Relaxed structures: amorphous Hf69Lu24Zr7 oxide

A learned potential made each cell by melting and quenching, and DFT then relaxed it at 0 K.

A cell of the glass, with its volume free (Hf24Lu8O66Zr3), relaxed in r2SCAN+rVV10:
101
Lattice="10.8277 0 0 0 10.8277 0 0 0 10.8277" pbc="T T T"
O 3.092 9.253 0.345
O 9.465 5.859 0.514
O 5.931 1.154 0.627
O 0.54 8.903 0.59
Zr 1.438 2.4 0.712
O 8.338 3.088 0.684
Hf 3.277 5.36 0.686
O 0.614 0.483 0.783
O 8.692 10.05 0.945
O 1.439 6.465 1.055
Lu 4.989 9.99 1.143
Hf 7.825 1.143 1.359
O 3.52 0.976 1.526
Hf 4.731 2.637 1.535
O 0.051 3.754 1.543
O 2.937 3.593 1.561
O 5.124 4.874 1.637
Hf 7.442 4.68 1.697
O 7.209 6.808 1.723
O 3.801 7.069 1.818
Hf 2.188 8.31 1.964
Hf 10.458 10.213 2.117
O 6.592 2.891 2.521
O 9.419 1.263 2.642
O 10.168 8.072 2.64
Lu 0.037 5.93 2.731
Hf 5.471 6.698 2.813
O 5.875 8.715 2.827
O 1.293 1.865 2.893
O 3.677 9.657 2.949
O 7.165 0.127 2.979
O 9.009 4.85 3.044
Lu 8.006 8.706 3.063
O 1.304 9.857 3.196
Hf 2.857 0.75 3.369
Hf 10.459 2.873 3.482
O 4.212 2.368 3.565
O 6.539 5.138 3.661
O 1.809 7.083 3.739
O 9.443 9.912 4.177
O 0.671 4.326 4.375
Hf 5.626 3.455 4.501
Hf 8.36 0.824 4.583
Hf 4.855 9.339 4.632
O 4.878 7.298 4.673
O 8.693 3.074 4.78
Hf 8.211 5.555 4.831
O 7.595 7.443 4.839
Lu 0.403 8.575 4.79
O 10.146 6.482 4.908
O 10.521 1.353 4.959
O 3.869 0.268 5.107
O 4.221 4.824 5.232
O 6.5 1.828 5.402
Hf 3.095 6.573 5.397
O 6.832 10.081 5.352
O 2.889 8.677 5.525
O 6.706 4.438 6.102
Hf 0.026 4.893 6.169
O 0.828 10.09 6.306
O 1.503 6.062 6.65
O 8.599 1.048 6.738
O 8.934 5.168 6.681
Lu 7.034 8.303 6.795
Hf 2.834 10.407 6.761
Hf 10.804 1.051 6.917
Hf 8.233 3.157 6.891
O 5.094 9.333 6.907
Hf 6.276 0.491 6.997
O 10.437 3.092 7.016
O 1.935 1.417 7.297
O 3.784 6.757 7.315
Lu 5.201 5.179 7.491
O 4.443 0.908 7.721
O 3.37 4.099 7.77
O 6.521 2.409 7.941
O 7.491 9.942 8.103
O 6.352 6.918 8.253
Zr 2.185 5.693 8.631
O 2.852 9.709 8.581
Zr 3.386 2.323 8.679
O 8.505 3.646 8.868
O 10.625 10.588 8.854
Lu 4.318 8.176 8.981
O 0.053 5.475 9.082
O 1.599 7.559 9.299
Hf 8.831 10.16 9.584
O 9.078 8.101 9.682
O 3.956 6.146 9.794
Hf 6.87 2.85 9.858
O 8.015 1.079 10.05
O 2.459 1.206 10.037
O 0.141 2.509 9.982
O 2.168 4.239 10.122
Hf 1.569 10.197 10.066
O 4.805 3.024 10.151
Hf 9.9 4.047 10.279
Lu 7.256 7.011 10.275
Hf 10.768 7.136 10.376
O 6.88 4.866 10.506
O 5.853 8.66 10.488

A cell of the glass, with its volume free (Hf24Lu8O64Zr2), relaxed in r2SCAN+rVV10:
98
Lattice="10.7239 0 0 0 10.7239 0 0 0 10.7239" pbc="T T T"
O 0.719 10.397 0.242
Hf 4.407 10.082 0.298
O 10.058 2.375 0.448
Hf 10.574 4.521 0.491
O 1.821 2.859 0.595
O 1.723 5.486 0.607
Hf 2.817 7.237 0.788
O 7.592 1.517 1.222
O 6.31 4.091 1.18
Hf 5.551 2.206 1.349
Hf 7.677 5.7 1.51
O 9.7 6.12 1.456
O 0.896 7.902 1.456
O 3.725 1.134 1.648
O 2.994 9.295 1.574
O 5.7 10.007 1.842
Lu 7.838 9.959 1.974
O 3.939 3.732 2.053
Hf 1.059 9.872 2.14
O 8.418 3.883 2.305
Hf 9.439 2.17 2.408
O 0.36 3.716 2.526
Hf 2.346 2.64 2.6
O 9.915 9.326 2.581
O 3.458 6.816 2.663
O 7.897 7.569 2.747
O 0.75 1.138 2.908
Hf 10.097 7.336 2.999
O 5.979 2.313 3.297
O 6.35 5.577 3.288
Hf 4.281 5.169 3.417
Lu 4.164 10.233 3.36
O 8.542 0.671 3.481
Hf 7.24 3.754 3.998
O 0.88 6.447 3.981
O 1.89 9.666 4.019
O 2.37 4.164 4.09
O 9.214 5.623 4.071
O 3.212 1.422 4.259
O 9.238 2.937 4.431
Zr 0.212 4.512 4.452
O 5.824 0.093 4.693
Hf 7.613 6.815 4.727
Lu 2.505 7.645 4.799
O 4.798 3.843 4.893
O 4.347 8.757 4.863
Hf 1.357 0.676 5.137
O 9.323 7.957 5.156
Zr 4.992 1.846 5.386
O 3.765 6.027 5.358
Hf 8.508 1.092 5.456
O 0.991 2.604 5.63
O 7.26 5.02 5.607
O 6.929 2.472 5.685
O 10.254 0.024 5.751
O 6.724 7.819 6.146
Hf 3.093 4.36 6.152
Hf 5.623 9.468 6.239
O 1.041 4.982 6.468
O 7.778 10.284 6.583
O 2.347 0.065 6.696
O 1.594 7.731 6.783
Hf 9.385 9.099 6.796
O 8.966 2.35 6.994
O 5.144 0.579 7.147
O 4.213 2.926 7.083
Hf 7.561 3.801 7.212
Lu 0.11 3.121 7.579
O 4.24 8.72 7.624
O 9.198 4.891 7.679
Hf 2.278 9.306 8.013
O 3.055 5.323 8.106
O 6.543 5.557 8.165
Hf 1.133 6.27 8.169
O 0.208 9.441 8.215
O 8.594 8.156 8.384
Hf 4.225 1.559 8.652
O 2.269 2.442 8.721
Lu 4.671 6.946 8.709
O 10.329 1.438 8.877
O 6.913 2.808 8.854
Hf 8.389 6.254 9.009
O 0.741 4.395 9.292
O 2.19 7.623 9.372
O 2.966 0.038 9.483
O 10.367 6.688 9.489
Lu 8.311 1.364 9.916
Lu 6.015 4.46 9.939
Hf 2.761 4.219 10.046
Hf 1.093 1.401 10.095
O 4.434 3.027 10.129
Lu 10.193 8.789 10.115
O 5.543 0.79 10.16
O 8.65 4.693 10.414
O 4.146 5.689 10.437
O 4.481 8.218 10.447
O 7.014 6.589 10.565
O 8.565 10.041 10.677

A cell of the glass, with its volume free (Hf23Lu8O64Zr3), relaxed in r2SCAN+rVV10:
98
Lattice="10.6882 0 0 0 10.6882 0 0 0 10.6882" pbc="T T T"
Hf 0.876 8.619 0.182
Hf 2.992 6.435 0.336
Lu 8.388 7.283 0.317
Hf 0.496 1.508 0.442
O 7.094 9.299 0.435
O 4.637 10.39 0.45
O 4.279 4.892 0.808
O 6.885 4.388 0.927
O 1.592 10.406 0.865
O 10.215 3.248 0.956
O 9.773 8.927 0.988
O 4.259 2.079 1.121
O 1.696 5.1 1.231
O 9.973 6.095 1.212
O 7.218 1.378 1.26
Hf 8.462 10.457 1.443
O 4.471 7.367 1.522
Hf 2.95 3.543 1.701
Hf 3.37 0.355 1.843
O 1.822 7.608 1.766
Lu 8.261 3.161 1.957
O 1.833 1.836 2.077
Zr 5.894 5.672 2.169
O 9.92 1.15 2.27
O 7.396 7.072 2.604
Hf 0.365 5.64 2.801
O 4.071 9.517 2.989
O 4.286 3.897 3.192
Hf 3.313 7.651 3.239
O 8.246 9.845 3.395
Hf 0.392 2.305 3.508
O 1.647 3.907 3.481
O 9.723 4.173 3.491
O 6.774 4.337 3.497
O 4.189 1.148 3.688
Hf 5.612 2.541 3.917
O 7.649 2.13 3.952
O 1.963 6.34 4.035
O 10.229 7.2 4.002
O 4.707 6.35 4.096
Zr 8.355 7.92 4.184
O 1.428 0.792 4.321
O 2.596 8.707 4.78
Lu 3.201 4.679 4.93
Hf 4.15 10.173 4.964
Lu 8.247 4.073 5.126
Lu 8.239 0.531 5.247
O 7.597 6.333 5.368
O 10.468 2.484 5.471
O 6.046 0.35 5.593
Hf 1.006 7.596 5.566
O 5.078 3.202 5.678
O 5.228 8.6 5.769
O 8.135 9.152 5.991
O 0.372 9.497 5.985
Zr 5.692 6.591 6.149
Hf 1.157 0.715 6.21
O 1.365 5.511 6.293
O 3.036 10.586 6.608
O 7.881 2.29 6.683
O 3.982 5.657 6.673
O 2.096 2.583 6.779
O 9.374 4.806 6.782
O 10.04 7.362 6.83
Hf 0.365 3.829 6.965
O 10.034 0.644 7.211
O 2.252 7.979 7.29
Hf 6.332 9.688 7.301
Hf 6.041 2.673 7.409
O 6.582 4.886 7.443
Hf 8.435 6.384 7.735
O 6.687 7.547 7.654
Hf 9.747 9.254 7.682
Hf 2.53 6.166 8.005
O 5.579 0.853 8.156
O 7.982 10.403 8.232
Hf 2.824 9.573 8.479
Hf 8.812 1.618 8.603
O 1.638 4.428 8.566
O 4.87 9.11 8.644
Hf 2.738 2.664 8.749
O 10.348 2.935 8.708
O 2.299 0.772 8.987
O 4.639 3.192 8.965
O 8.965 7.964 9.027
O 0.729 9.367 8.959
O 7.208 2.705 9.234
O 4.05 6.159 9.288
O 8.648 5.456 9.5
Lu 6.044 4.915 9.667
O 1.287 6.679 9.797
Lu 10.678 4.785 10.229
O 3.031 8.478 10.239
O 9.482 0.73 10.335
Lu 5.731 1.429 10.394
O 1.912 2.901 10.541
Hf 5.277 8.544 10.577
O 6.327 6.776 10.681

A cell of the glass, with its volume free (Hf24Lu8O64Zr2), relaxed in r2SCAN+rVV10:
98
Lattice="10.7653 0 0 0 10.7653 0 0 0 10.7653" pbc="T T T"
O 10.439 5.911 0.002
O 7.171 10.552 0.012
O 9.12 3.468 0.141
O 9.62 0.854 0.315
Hf 6.079 8.069 0.408
Hf 9.01 7.062 0.8
Lu 0.256 2.346 0.939
O 7.067 2.278 0.913
Hf 1.443 6.632 0.942
O 6.849 5.079 0.952
O 4.931 9.551 0.99
O 2.408 2.69 1.146
Hf 5.667 0.765 1.375
Hf 8.713 10.175 1.402
Hf 4.887 5.068 1.518
O 2.121 8.436 1.66
Zr 8.153 3.824 1.916
O 3.083 5.865 1.882
O 7.666 8.371 1.879
O 10.524 7.821 2.085
O 1.348 0.589 2.225
O 4.821 2.514 2.333
O 5.558 7.055 2.306
O 9.968 3.147 2.62
O 8.668 5.944 2.581
O 7.294 0.292 2.656
O 0.822 5.502 2.702
Lu 4.012 8.61 2.722
Hf 2.909 1.707 2.811
Hf 0.873 9.527 2.907
O 4.347 0.131 2.956
O 9.754 10.373 3.103
O 7.412 2.922 3.611
O 4.752 4.697 3.617
O 1.895 3.259 3.74
Hf 2.617 5.244 3.849
Hf 10.281 6.581 3.843
Hf 6.948 7.545 3.792
O 2.616 9.578 4.155
Hf 8.304 1.02 4.282
Hf 5.511 2.91 4.267
O 5.711 9.001 4.346
Hf 0.027 3.481 4.497
O 3.662 6.955 4.529
O 0.428 8.412 4.609
O 10.205 1.656 4.749
O 3.759 1.735 4.794
O 8.773 7.757 4.752
O 9.547 5.002 4.955
O 6.312 1.041 5.097
Hf 4.606 10.587 5.134
O 1.205 6.035 5.163
O 6.581 6.263 5.291
O 3.203 4.42 5.691
Zr 2.343 8.117 5.673
O 8.873 10.563 5.825
Hf 4.825 5.613 6.098
O 8.288 2.294 6.173
O 5.747 3.695 6.152
Hf 9.838 8.909 6.197
O 0.685 3.124 6.474
O 3.636 9.461 6.531
O 1.167 0.488 6.587
Lu 2.719 2.132 6.727
Lu 8.49 5.837 6.714
Hf 10.009 1.419 6.893
O 4.743 0.964 7.108
O 3.158 6.755 7.109
O 0.903 8.48 7.124
Hf 6.562 1.967 7.169
Lu 1.728 5.085 7.258
O 8.652 7.9 7.387
O 10.494 5.526 7.703
O 5.362 6.03 7.97
O 10.059 10.309 8.132
O 3.121 3.654 8.178
Hf 1.333 10.136 8.238
O 7.402 0.482 8.311
O 9.555 2.398 8.604
O 8.19 4.925 8.565
O 2.478 1.02 8.811
O 6.604 2.867 8.941
Hf 3.867 7.309 8.975
Lu 8.129 9.224 8.999
Lu 4.476 10.555 8.963
O 2.859 9.096 9.142
O 5.56 8.682 9.199
Hf 10.043 4.379 9.278
Lu 6.324 4.946 9.537
O 1.019 3.455 9.901
O 2.286 6.474 9.904
Hf 8.038 1.727 9.965
Hf 3.087 2.772 9.989
O 7.615 7.238 10.113
O 4.512 1.252 10.52
O 4.505 4.052 10.618
O 4.873 6.568 10.65
O 9.474 8.9 10.723

A cell of the glass, with its volume free (Hf24Lu10O67Zr2), relaxed in r2SCAN+rVV10:
103
Lattice="11.1913 0 0 0 11.1913 0 0 0 11.1913" pbc="T T T"
O 2.091 9.183 0.044
Hf 0.946 10.975 0.033
O 8.452 8.178 0.074
Hf 3.512 1.697 0.176
O 2.916 6.64 0.22
O 7.054 3.256 0.622
O 0.135 7.472 0.628
O 10.312 10.078 0.842
O 2.303 3.114 0.904
O 7.817 10.417 0.872
O 2.627 0.171 1.06
O 4.69 4.013 1.076
O 1.049 5.015 1.157
Lu 6.437 6.924 1.217
O 5.289 8.908 1.209
O 0.093 1.061 1.346
Zr 3.436 8.363 1.541
O 9.384 3.332 1.666
Hf 3.108 5.08 1.661
Hf 9.289 0.633 1.793
O 9.345 6.367 1.803
O 4.581 1.344 2.024
Hf 9.269 8.694 2.033
Lu 0.344 3.052 2.103
O 4.479 6.538 2.228
Lu 5.948 2.947 2.436
Hf 0.207 6.418 2.36
Lu 6.508 10.328 2.53
O 7.428 1.304 2.628
O 6.928 5.359 2.805
O 7.386 8.191 2.788
O 2.111 6.895 3.022
O 2.967 9.488 3.087
Lu 2.695 0.446 3.17
Hf 8.854 4.856 3.169
O 8.843 10.325 3.159
O 10.771 8.148 3.272
O 10.903 4.786 3.493
O 9.862 1.604 3.604
O 3.284 4.47 3.59
O 1.362 2.116 3.721
O 0.902 10.767 4.182
O 5.063 7.935 4.298
Hf 3.799 6.421 4.446
Lu 1.306 8.75 4.356
Hf 6.85 7.11 4.473
Hf 8.018 1.524 4.578
O 6.089 2.649 4.618
O 8.767 6.255 4.664
O 8.522 3.528 4.932
O 6.515 11.182 4.887
Hf 11.112 0.964 5.108
O 3.403 1.133 5.083
Lu 2.471 3.201 5.187
O 5.588 5.576 5.255
O 2.687 7.645 5.602
O 9.173 0.486 5.848
Hf 5.154 1.19 5.912
O 0.351 2.784 6.025
O 7.441 8.241 5.98
Zr 6.428 4.014 6.222
O 2.733 5.202 6.181
O 0.196 8.251 6.257
Hf 9.972 4.01 6.488
O 4.373 3.077 6.612
Lu 9.357 7.304 6.59
Lu 7.635 10.249 6.707
O 10.983 5.7 6.806
O 6.98 2.068 6.899
O 0.557 0.204 6.976
O 8.089 5.019 6.988
Hf 1.567 6.788 7.013
O 9.387 9.348 7.441
O 5.494 0.15 7.578
Hf 0.067 9.661 7.898
Hf 3.548 4.47 8.003
O 9.797 3.017 8.113
O 5.643 4.735 8.17
O 1.692 8.457 8.315
O 1.731 3.531 8.352
Lu 0.367 1.814 8.488
O 2.702 6.187 8.654
O 8.713 6.998 8.697
Hf 6.645 1.29 8.796
Hf 7.587 5.405 8.923
O 7.737 10.843 8.916
O 7.369 3.231 9.357
O 10.845 11.058 9.508
O 10.686 8.573 9.656
O 0.393 5.883 9.802
O 1.972 1.174 10.048
O 3.602 3.893 9.987
O 5.215 1.765 10.137
Hf 1.596 7.547 10.152
Hf 1.41 4.194 10.308
O 8.958 5.062 10.366
Hf 9.005 10.136 10.361
O 11.049 3.054 10.528
Hf 5.638 3.885 10.505
O 6.314 5.822 10.51
Hf 9.837 6.879 10.517
O 8.922 1.082 10.913
Hf 8.931 3.091 10.878

A cell of the glass, with its volume free (Hf24Lu8O66Zr3), relaxed in r2SCAN+rVV10:
101
Lattice="11.0786 0 0 0 11.0786 0 0 0 11.0786" pbc="T T T"
O 2.211 2.938 0.244
Hf 7.214 8.487 0.166
O 6.499 6.41 0.281
O 0.091 0.356 0.367
O 9.346 7.287 0.745
O 3.25 0.367 1.002
O 5.184 8.448 1.015
Hf 10.021 5.052 1.137
O 4.134 5.084 1.211
Hf 10.392 9.186 1.199
Hf 3.148 9.339 1.216
O 5.336 2.526 1.424
Lu 9.753 1.637 1.465
O 8.32 3.832 1.599
Lu 6.309 4.566 1.643
O 7.523 9.19 2.011
O 1.272 9.402 1.991
O 1.038 5.113 2.152
Hf 4.769 0.84 2.272
O 9.727 10.713 2.348
O 2.908 7.544 2.458
Hf 2.904 5.597 2.71
O 10.464 3.283 2.754
O 4.208 9.933 2.791
O 10.389 8.076 3.022
Hf 5.845 8.662 3.051
O 9.454 5.545 3.226
O 5.736 6.644 3.281
O 6.292 11.003 3.344
O 8.402 1.549 3.366
O 6.607 4.076 3.723
Hf 1.255 8.195 3.675
Hf 8.319 10.542 3.71
Hf 8.505 3.412 3.795
O 4.147 1.441 4.029
Hf 0.264 4.598 4.052
O 3.996 4.561 4.052
O 1.575 6.292 4.393
Hf 9.22 7.214 4.442
O 7.79 8.567 4.36
Hf 5.769 5.538 4.93
O 2.322 9.206 4.94
O 1.674 3.551 5.028
O 5.196 9.1 4.986
O 9.636 10.679 5.223
Zr 5.405 0.034 5.316
Hf 3.645 2.93 5.277
O 10.129 3.382 5.368
O 7.762 5.854 5.513
O 10.878 8.217 5.53
O 10.384 5.776 5.553
O 7.279 0.173 5.739
O 7.816 2.96 5.955
O 4.501 6.765 5.984
Hf 3.655 8.594 6.192
O 4.881 1.62 6.481
O 2.421 1.813 6.481
O 4.802 4.197 6.508
Hf 8.8 1.213 6.572
O 10.844 1.07 6.682
Hf 9.011 4.623 6.714
Hf 10.805 10.01 6.751
Hf 0.704 2.781 6.888
Hf 0.452 6.709 6.936
O 4.34 10.266 7.083
O 1.607 10.317 7.38
O 1.378 4.827 7.535
O 2.379 7.471 7.514
Lu 3.599 5.626 7.682
Lu 6.005 2.85 7.849
Hf 3.226 0.687 7.923
O 9.216 10.592 7.926
O 9.968 5.992 8.02
O 9.949 3.234 8.065
O 7.543 4.468 8.086
O 10.925 8.293 8.103
O 7.715 1.618 8.353
O 1.411 2.118 8.821
O 5.216 6.499 8.85
O 4.345 2.004 9.034
Lu 1.721 8.947 9.124
O 7.994 7.599 9.428
Hf 7.009 5.85 9.464
O 2.68 10.803 9.65
Hf 8.093 10.967 9.601
O 3.228 4.967 9.715
Zr 8.688 3.213 9.787
Lu 1.177 4.166 9.828
Hf 9.994 7.187 9.826
O 6.493 9.98 10.077
O 6.353 3.883 10.178
O 8.802 5.181 10.395
O 2.978 8.211 10.636
O 0.234 8.599 10.578
Zr 1.698 1.116 10.738
O 0.194 5.837 10.663
O 8.4 1.471 10.838
Lu 4.257 3.279 10.753
Lu 4.324 6.665 10.82
O 8.941 9.7 10.864
O 10.424 3.285 10.994
